Relaxed structures: amorphous Hf87La13 oxynitride with 41% N

A learned potential made each cell by melting and quenching, and DFT then relaxed it at 0 K.

A cell of the glass, with its volume free (Hf33La5N25O36), relaxed in r2SCAN+rVV10:
99
Lattice="10.9422 0 0 0 10.9422 0 0 0 10.9422" pbc="T T T"
Hf 10.73 2.68 0.023
O 6.307 0.703 0.085
O 8.049 7.032 0.109
N 5.608 8.654 0.112
N 0.714 4.594 0.22
O 8.328 9.62 0.384
Hf 4.459 10.355 0.592
N 0.903 0.867 0.723
Hf 2.666 5.37 0.736
O 8.989 1.109 0.751
Hf 5.424 2.662 0.8
Hf 6.116 6.487 1.067
N 10.774 9.118 1.191
O 6.409 4.514 1.292
Hf 7.425 0.203 1.741
N 4.005 1.455 1.663
O 4.247 6.322 1.694
O 2.797 9.532 1.698
O 1.504 6.752 1.815
Hf 8.979 8.153 1.835
Hf 2.099 2.132 1.938
Hf 8.263 3.607 1.92
N 9.381 5.794 1.884
N 10.404 3.091 2.242
N 6.903 2.085 2.28
Hf 0.252 5.001 2.507
Hf 0.99 10.271 2.456
O 5.55 10.264 2.527
O 2.258 4.077 2.63
N 7.025 7.206 2.884
N 8.127 9.716 3.056
La 3.316 7.73 3.309
Hf 4.264 0.737 3.624
N 2.173 1.021 3.586
O 10.576 0.041 3.807
O 9.793 7.8 3.834
O 8.006 4.064 3.908
Hf 6.461 8.855 3.925
Hf 8.579 6.006 3.966
O 1.383 8.898 3.986
La 9.872 2.191 4.551
N 10.609 5.311 4.595
O 4.09 9.894 4.708
O 4.593 2.247 4.753
Hf 9.357 9.672 4.796
N 2.387 6.454 5.045
O 4.553 4.871 5.145
La 2.592 3.685 5.173
Hf 0.547 7.268 5.197
O 5.277 7.69 5.504
La 6.319 3.705 5.665
N 7.579 8.925 5.704
O 8.701 0.453 5.766
La 1.619 10.64 5.754
N 8.102 5.845 5.942
O 0.641 1.703 6.145
N 10.729 9.135 6.268
Hf 3.873 6.382 6.436
O 5.784 0.259 6.538
O 9.259 3.166 6.598
Hf 9.868 5.105 6.719
Hf 4.586 9.477 6.71
Hf 7.018 7.232 6.91
O 1.029 4.163 6.989
N 0.255 6.709 7.226
Hf 7.592 10.536 7.176
O 5.739 5.659 7.444
O 4.74 3.039 7.501
N 3.302 0.094 7.567
N 3.455 8.049 7.586
Hf 10.882 2.582 7.848
O 3.18 5.142 7.98
Hf 10.371 8.411 8.142
Hf 5.032 1.272 8.229
N 6.103 8.938 8.172
O 7.111 1.191 8.332
O 8.446 7.332 8.398
Hf 1.214 5.562 8.66
N 10.301 4.529 8.809
O 8.813 9.836 8.824
Hf 4.841 4.521 9.004
O 1.438 2.142 9.182
Hf 2.207 0.273 9.307
N 9.832 1.482 9.347
N 0.644 9.687 9.365
Hf 4.262 7.855 9.468
O 6.055 3.004 9.763
Hf 7.371 8.575 9.827
O 10.893 7.108 9.902
O 4.041 0.869 10.014
Hf 7.935 1.947 10.02
O 5.512 6.214 9.968
N 2.609 6.707 10.133
O 3.11 9.425 10.202
Hf 9.628 5.545 10.57
Hf 10.109 10.602 10.574
N 8.73 3.669 10.825
O 3.911 3.951 10.85
Hf 1.402 8.257 10.911

A cell of the glass, with its volume free (Hf33La5N25O36), relaxed in r2SCAN+rVV10:
99
Lattice="10.9328 0 0 0 10.9328 0 0 0 10.9328" pbc="T T T"
O 1.571 3.554 0.214
Hf 9.576 9.75 0.189
O 4.807 4.06 0.444
O 8.503 7.808 0.422
O 8.493 3.224 0.742
N 2.921 9.626 0.908
Hf 7.681 1.364 1.035
N 0.342 0.937 1.141
N 3.191 1.481 1.08
Hf 10.274 6.707 1.084
La 6.363 6.294 1.42
N 1.417 6.466 1.793
N 10.673 8.846 1.818
O 8.519 10.54 1.838
Hf 4.489 10.892 1.789
N 5.743 1.703 1.856
Hf 1.585 2.431 2.018
Hf 1.749 8.535 2.224
Hf 4.658 3.613 2.406
O 8.826 6.046 2.457
O 5.56 9.169 2.465
O 10.74 3.483 2.563
Hf 8.742 3.998 2.769
O 6.694 4.332 2.8
O 4.524 5.61 2.826
Hf 10.648 10.741 2.808
O 8.172 1.924 3.007
N 2.727 3.625 3.261
La 7.824 8.95 3.419
Hf 2.544 5.731 3.478
O 3.086 7.795 3.587
O 1.296 9.824 3.775
O 4.273 0.312 3.891
N 1.116 1.48 3.971
Hf 6.351 1.571 3.955
Hf 4.55 8.935 4.284
O 4.915 2.952 4.391
O 0.821 5.422 4.584
N 9.628 10.186 4.61
O 6.874 10.686 4.606
Hf 0.282 3.329 4.7
O 9.277 3.811 4.653
Hf 3.134 1.966 4.893
N 6.043 7.772 4.952
La 5.701 5.353 5.337
O 3.313 5.837 5.445
Hf 0.489 0.047 5.562
N 7.243 2.277 5.717
Hf 8.448 0.583 5.816
O 1.999 3.41 5.951
O 7.91 5.361 5.984
La 9.346 7.045 6.058
N 10.236 1.706 6.191
O 4.022 9.236 6.201
O 2.261 0.628 6.334
Hf 1.663 5.584 6.511
O 4.301 1.827 6.693
Hf 8.765 3.617 6.699
O 10.609 4.699 6.764
O 0.677 7.273 7.047
Hf 5.754 8.383 7.123
O 7.707 8.242 7.15
O 0.07 10.018 7.372
Hf 6.164 1.907 7.523
O 5.203 6.423 7.537
Hf 3.672 10.731 7.551
N 5.665 10.666 7.735
N 8.043 0.749 7.787
O 6.979 3.79 7.853
La 2.207 2.786 8.183
O 9.076 6.406 8.262
Hf 9.91 0.454 8.599
N 1.828 5.105 8.594
Hf 0.971 8.561 8.637
N 2.885 9.24 8.841
N 9.527 3.432 8.9
O 4.431 3.488 8.912
Hf 10.627 5.379 8.889
Hf 4.938 5.459 9.283
Hf 7.878 7.604 9.334
N 6.015 8.473 9.346
N 8.763 9.462 9.268
Hf 6.947 10.579 9.339
O 3.331 1.003 9.351
O 0.617 1.569 9.396
Hf 7.666 3.762 9.749
N 6.582 1.913 9.891
O 0.35 10.001 9.99
N 6.816 5.634 10.136
N 0.495 7.153 10.067
Hf 4.159 8.675 10.302
N 9.026 0.808 10.463
Hf 4.658 2.186 10.555
N 3.824 6.649 10.559
Hf 1.883 0.255 10.742
Hf 10.458 2.822 10.758
Hf 1.917 5.681 10.781
N 10.407 4.959 10.93
O 5.454 10.603 10.926

A cell of the glass, with its volume free (Hf33La5N25O36), relaxed in r2SCAN+rVV10:
99
Lattice="11.0358 0 0 0 11.0358 0 0 0 11.0358" pbc="T T T"
O 5.452 5.696 0.035
Hf 7.95 6.476 0.018
N 2.552 4.269 0.062
O 4.031 1.882 0.196
Hf 0.191 7.074 0.208
N 9.296 7.985 0.219
N 9.12 10.799 0.244
Hf 4.637 3.832 0.275
Hf 4.251 7.451 0.289
Hf 5.004 0.124 0.401
O 2.303 7.295 0.557
N 0.811 0.841 0.756
O 6.434 3.116 0.945
O 9.847 2.606 1.19
La 2.004 9.84 1.377
O 6.511 10.664 1.594
O 0.508 5.65 1.729
N 7.772 5.612 1.829
Hf 9.417 9.484 1.849
La 7.888 1.461 1.862
Hf 9.701 4.499 2.014
N 0.192 8.436 2.163
O 4.018 0.073 2.312
Hf 2.148 4.43 2.263
N 4.292 4.644 2.324
O 4.58 7.793 2.274
O 2.412 2.442 2.355
Hf 0.285 1.506 2.652
Hf 6.354 4.204 2.747
O 7.939 8.638 2.944
N 9.627 0.193 3.11
N 0.218 3.517 3.376
O 1.523 0.176 3.501
Hf 8.039 6.752 3.525
Hf 0.48 6.901 3.535
N 8.313 3.591 3.551
La 5.635 9.687 3.574
Hf 3.908 1.764 3.682
Hf 4.194 6.45 3.708
N 5.873 2.311 3.769
N 9.821 5.868 3.809
N 2.22 5.734 3.974
N 6.171 5.824 4.206
O 4.204 0.171 4.978
Hf 10.031 3.862 4.968
Hf 8.948 0.117 5.063
N 4.043 8.013 5.099
O 3.447 3.281 5.182
Hf 7.314 2.795 5.337
O 0.564 7.906 5.273
La 1.949 9.867 5.267
O 8.087 7.35 5.54
N 9.111 2.009 5.671
N 7.039 10.419 5.705
Hf 1.903 4.53 5.814
O 0.632 2.919 6.137
O 9.775 9.795 6.132
Hf 6.692 6.062 6.157
O 7.937 4.51 6.347
O 10.926 5.319 6.407
Hf 5.223 0.27 6.721
Hf 8.166 8.857 6.863
O 1.402 0.092 6.964
O 4.937 5.355 6.981
O 2.319 6.219 6.95
N 6.232 2.117 7.067
Hf 0.425 7.198 7.137
Hf 3.908 7.636 7.055
Hf 4.426 3.3 7.212
O 3.63 1.466 7.251
N 6.114 7.565 7.606
O 1.954 8.579 7.565
O 4.455 9.645 7.644
Hf 1.502 1.984 7.733
N 2.529 3.834 7.776
O 9.769 7.924 8.006
La 9.774 4.429 8.727
O 7.798 9.599 8.706
Hf 1.444 10.171 8.801
N 10.65 11.009 8.926
Hf 5.736 5.843 9.024
Hf 6.655 2.181 9.077
N 5.212 3.739 9.195
O 7.7 5.508 9.238
O 0.594 6.186 9.221
O 3.792 6.67 9.239
Hf 5.827 9.288 9.159
Hf 2.323 5.194 9.25
O 2.391 0.776 9.402
N 5.941 0.363 9.528
O 8.593 2.474 9.508
N 0.522 2.808 9.457
Hf 9.557 9.462 9.741
O 0.637 8.891 10.233
O 6.332 7.722 10.348
Hf 10.152 1.34 10.359
N 4.213 9.424 10.74
Hf 2.019 2.149 10.848
O 9.749 5.368 11.005

A cell of the glass, with its volume free (Hf33La5N25O36), relaxed in r2SCAN+rVV10:
99
Lattice="10.9325 0 0 0 10.9325 0 0 0 10.9325" pbc="T T T"
O 1.537 10.314 0.031
N 0.827 2.216 0.108
O 6.62 8.172 0.273
Hf 0.076 9.022 0.35
N 4.162 6.38 0.519
O 4.188 9.48 0.601
O 1.634 4.627 0.656
O 9.659 10.729 0.663
N 9.854 5.468 0.791
Hf 2.738 2.855 0.989
N 8.905 2.437 1.124
Hf 5.358 4.546 1.149
Hf 7.943 9.355 1.231
O 6.629 10.921 1.225
Hf 10.596 1.346 1.538
Hf 4.548 0.329 1.566
O 1.224 7.746 1.616
Hf 5.053 8.012 1.66
N 5.58 2.489 1.833
Hf 8.346 4.451 1.769
Hf 2.622 5.883 1.85
O 9.643 8.467 2.068
Hf 7.378 1.577 2.342
N 3.662 4.268 2.445
Hf 10.566 6.585 2.364
N 6.653 5.497 2.454
N 3.009 1.454 2.616
N 6.76 8.258 2.819
O 0.629 10.534 2.866
O 4.645 9.808 3.026
O 3.335 7.392 3.173
O 0.24 2.315 3.347
O 0.956 5.371 3.286
N 8.292 10.873 3.328
Hf 1.901 8.901 3.398
O 8.394 3.183 3.523
O 9.199 5.686 3.562
Hf 4.459 2.761 3.715
O 5.98 1.077 3.922
Hf 9.772 9.683 4.009
Hf 7.072 6.617 4.135
Hf 6.508 9.873 4.075
Hf 1.699 0.999 4.255
Hf 10.25 3.88 4.302
N 0.349 8.019 4.381
N 8.37 8.377 4.84
N 2.346 10.025 5.047
O 3.594 1.366 5.14
O 3.07 3.906 5.105
O 5.784 3.535 5.2
La 2.808 6.159 5.312
O 10.584 10.782 5.547
La 7.367 1.938 5.643
N 5.497 6.577 5.62
Hf 9.74 7.074 5.564
N 9.547 2.82 5.859
O 8.157 5.605 5.886
O 10.797 5.244 5.991
N 5.857 9.775 6.012
O 1.321 1.934 6.126
Hf 3.967 10.585 6.37
Hf 3.264 2.705 6.691
Hf 1.056 9.393 6.668
Hf 6.057 4.849 6.778
Hf 10.507 1.442 7.043
N 2.002 7.613 6.989
N 10.163 8.153 7.239
N 4.93 1.28 7.321
Hf 9.34 4.337 7.266
Hf 5.775 7.855 7.316
O 8.325 0.481 7.638
O 7.481 3.535 7.643
N 4.438 4.068 7.846
O 2.452 10.397 7.834
Hf 6.361 10.776 8.039
O 6.822 6.258 8.082
Hf 0.622 6.75 8.242
O 4.778 9.521 8.208
O 7.334 8.932 8.285
Hf 9.311 9.508 8.447
N 10.903 10.815 8.429
O 4.36 6.952 8.497
O 2.586 2.112 8.553
N 10.25 2.887 8.604
N 1.634 5.055 8.915
O 9.838 5.559 8.871
Hf 4.533 2.165 9.286
Hf 3.596 5.27 9.354
Hf 1.44 0.807 9.581
La 3.123 8.696 9.614
O 6.228 1.052 9.662
La 8.178 2.312 9.794
N 0.798 7.973 9.754
La 7.899 6.577 10.026
Hf 0.196 4.256 10.142
O 9.095 8.719 10.333
N 4.144 3.693 10.565
O 3.529 1.125 10.785
O 7.207 4.377 10.913

A cell of the glass, with its volume free (Hf33La5N25O36), relaxed in r2SCAN+rVV10:
99
Lattice="10.9695 0 0 0 10.9695 0 0 0 10.9695" pbc="T T T"
O 9.702 2.488 0.007
Hf 6.971 6.425 0.013
Hf 5.645 3.442 0.122
O 2.881 6.683 0.246
Hf 5.669 9.434 0.163
La 0.864 5.086 0.323
Hf 8.162 0.78 0.505
Hf 9.309 8.798 0.466
N 8.43 4.88 0.711
O 7.129 2.425 1.241
N 4.622 10.861 1.212
N 5.549 5.378 1.254
O 2.169 1.736 1.445
O 10.666 7.075 1.365
N 8.021 7.482 1.412
N 7.64 10.02 1.406
Hf 0.453 0.542 1.829
O 10.839 9.511 1.802
O 4.65 3.071 1.927
Hf 9 3.201 2.012
N 5.386 8.265 2.01
Hf 4.08 6.662 2.068
N 9.515 1.138 2.265
N 10.693 4.314 2.389
Hf 9.091 6.07 2.368
O 1.932 6.188 2.731
N 2.529 8.983 2.908
Hf 4.347 9.877 2.905
Hf 0.796 7.941 2.98
Hf 7.255 8.727 2.978
Hf 3.325 2.13 3.078
Hf 5.841 4.361 3.131
N 7.947 4.463 3.471
N 0.815 0.741 3.848
N 4.655 5.819 3.933
Hf 0.879 4.912 3.979
N 3.764 0.458 4.123
O 10.355 6.445 4.139
O 8.036 7.146 4.102
N 2.192 3.37 4.232
Hf 9.626 0.474 4.329
O 5.899 9.55 4.368
O 8.763 9.632 4.352
O 4.913 3.073 4.511
Hf 1.991 10.16 4.722
O 8.073 1.631 4.828
N 0.504 8.711 4.927
Hf 8.738 5.118 5.27
La 5.799 0.904 5.392
Hf 9.555 8.09 5.494
Hf 3.614 4.363 5.589
O 2.214 5.927 5.579
Hf 1.215 2.022 5.676
O 10.57 4.201 5.651
La 5.145 7.554 5.765
O 3.165 8.967 5.935
N 10.401 1.16 6.188
O 2.16 0.401 6.402
O 7.647 3.934 6.471
O 8.329 6.617 6.537
O 4.981 5.447 6.742
Hf 8.752 2.167 6.764
Hf 1.817 7.499 6.926
N 2.185 3.416 6.961
O 10.827 6.734 6.996
O 9.158 8.905 7.325
O 4.998 2.68 7.37
O 5.071 10.828 7.389
N 7.636 0.713 7.542
Hf 0.571 4.79 7.789
Hf 3.239 10.165 7.813
O 3.948 7.859 7.85
Hf 6.265 4.448 8.016
O 9.95 3.064 8.198
O 1.491 9.136 8.167
N 1.998 6.129 8.522
Hf 9.208 6.966 8.512
Hf 5.936 1.329 8.68
Hf 3.257 3.069 8.735
Hf 8.244 10.072 8.689
O 2.595 0.998 8.829
La 0.198 1.258 9.145
N 7.561 5.691 9.068
N 10.316 5.399 9.329
N 7.038 2.955 9.373
N 4.651 4.604 9.442
Hf 3.856 6.472 9.366
O 1.482 3.445 9.647
Hf 8.841 4.023 9.83
O 7.848 8.327 9.794
O 10.372 8.075 9.86
O 3.761 9.828 9.882
O 6.68 10.862 9.99
N 4.53 2.014 10.148
N 9.443 10.723 10.157
O 5.347 7.57 10.319
La 1.513 8.601 10.424
Hf 3.24 0.645 10.918
O 1.261 10.892 10.924

A cell of the glass, with its volume free (Hf33La5N25O36), relaxed in r2SCAN+rVV10:
99
Lattice="11.0154 0 0 0 11.0154 0 0 0 11.0154" pbc="T T T"
Hf 3.607 7.453 0.006
O 4.193 3.777 0.082
O 8.333 4.936 0.112
N 9.77 2.021 0.275
Hf 6.38 4.413 0.289
O 5.287 6.276 0.323
Hf 9.075 9.011 0.328
Hf 0.398 0.866 0.59
O 0.146 4.924 0.587
N 6.607 2.441 0.687
Hf 2.268 4.382 0.666
O 7.617 10.517 0.716
O 4.469 0.133 0.815
N 1.619 2.495 0.904
O 10.595 7.588 1.112
N 4.507 8.59 1.448
O 2.253 6.445 1.559
N 10.332 10.193 1.588
N 7.667 7.921 1.677
La 9.263 5.971 2.034
O 6.461 5.087 2.308
Hf 5.654 7.08 2.289
La 1.412 8.828 2.329
O 1.592 0.369 2.461
O 2.867 4.012 2.592
La 4.171 0.514 3.012
Hf 1.453 2.487 3.003
N 10.548 2.009 3.359
Hf 7.756 9.015 3.437
Hf 10.388 0.027 3.453
Hf 2.277 5.638 3.567
O 4.123 6.53 3.643
O 6.143 10.549 3.949
Hf 6.602 3.88 3.972
O 0.643 4.345 4.025
O 8.551 5.027 4.046
O 1.081 7.199 4.027
O 5.06 2.522 4.119
O 8.604 10.703 4.233
O 9.177 7.89 4.285
N 6.398 7.756 4.369
N 7.925 2.51 4.527
Hf 9.772 3.434 4.564
N 0.594 9.839 4.599
O 2.496 1.719 4.667
O 3.544 10.096 4.666
Hf 7.173 0.841 5.304
O 3.18 4.709 5.268
Hf 5.247 9.243 5.357
Hf 10.984 8.057 5.522
Hf 7.924 6.502 5.587
N 6.292 5.001 5.656
Hf 4.601 6.113 5.68
Hf 3.858 2.757 5.816
Hf 1.925 10.843 5.841
O 9.963 6.27 6.044
O 4.028 8.004 6.281
O 10.12 3.123 6.46
O 8.517 0.555 6.749
N 5.798 2.259 6.78
N 6.189 10.35 6.775
O 3.353 0.976 6.922
N 7.725 7.903 7.111
O 10.003 9.124 7.096
La 0.807 4.791 7.18
N 0.599 0.593 7.27
N 0.95 7.248 7.347
O 2.201 9.565 7.416
O 2.734 3.434 7.492
O 8.095 5.481 7.551
Hf 7.121 3.733 7.716
N 4.164 5.973 7.7
Hf 9.848 1.588 7.835
Hf 5.139 0.719 7.884
Hf 8.04 9.783 7.863
Hf 9.667 7.026 8.007
Hf 2.907 7.697 8.051
Hf 1.856 1.55 8.599
Hf 0.452 9.695 8.662
La 6.305 6.892 8.848
O 0.331 2.837 8.91
N 8.443 2.735 8.958
Hf 3.865 4.38 8.957
N 10.487 5.492 9.061
O 3.836 2.009 9.173
N 5.975 4.415 9.199
O 9.344 10.936 9.171
N 4.556 8.479 9.53
N 10.15 8.258 9.648
N 6.086 0.488 9.685
O 7.388 8.913 9.733
N 1.255 0.123 9.923
N 2.458 5.611 9.896
O 1.855 8.239 9.996
Hf 9.881 3.798 10.225
Hf 0.482 6.685 10.412
Hf 8.004 1.269 10.665
Hf 4.874 1.769 10.868
Hf 5.772 9.723 10.871
